Relaxed structures: Fm-3m HfN(100) on Fm-3m Ir(111)

3 cells of HfN(100) on 5 of Ir(111), with [001] along [1-21]; the film is strained by +4.0% and +0.1% in the plane and −0.4% along its normal. The learned potential PET-MAD placed the film on the substrate, for up to three pairs of terminations. DFT then relaxed up to 6 Å on each side of the interface, with the rest of the substrate held and the rest of the film rigid, and the same atoms of each slab alone.

The strained slab of Fm-3m HfN(100) alone (18 Hf and 18 N atoms), relaxed in r2SCAN+rVV10:
36
Lattice="0 4.694 0 -6.7751 -2.347 0 0 0 25.6" pbc="T T F"
N -5.884 -1.133 7.161
N -3.626 1.214 7.161
N -1.368 3.561 7.161
Hf -3.626 -1.133 7.334
Hf -5.885 1.214 7.334
Hf -1.368 1.214 7.334
N -3.626 -1.132 9.417
N -5.884 1.214 9.417
N -1.368 1.214 9.417
Hf -5.885 -1.132 9.497
Hf -3.626 1.215 9.497
Hf -1.368 3.562 9.497
Hf -3.626 -1.132 11.649
Hf -5.885 1.215 11.649
Hf -1.368 1.215 11.649
N -5.885 -1.132 11.737
N -3.626 1.215 11.737
N -1.368 3.562 11.737
Hf -5.884 -1.132 13.917
N -3.626 -1.132 13.917
N -5.884 1.215 13.917
Hf -3.626 1.215 13.917
N -1.368 1.215 13.917
Hf -1.368 3.562 13.917
N -5.883 -1.132 16.182
Hf -3.625 -1.131 16.156
Hf -5.883 1.216 16.156
N -3.624 1.214 16.182
Hf -1.367 1.216 16.156
N -1.366 3.562 16.182
Hf -5.881 -1.132 18.301
Hf -3.623 1.215 18.301
Hf -1.365 3.562 18.301
N -3.623 -1.132 18.485
N -5.881 1.215 18.485
N -1.365 1.215 18.485
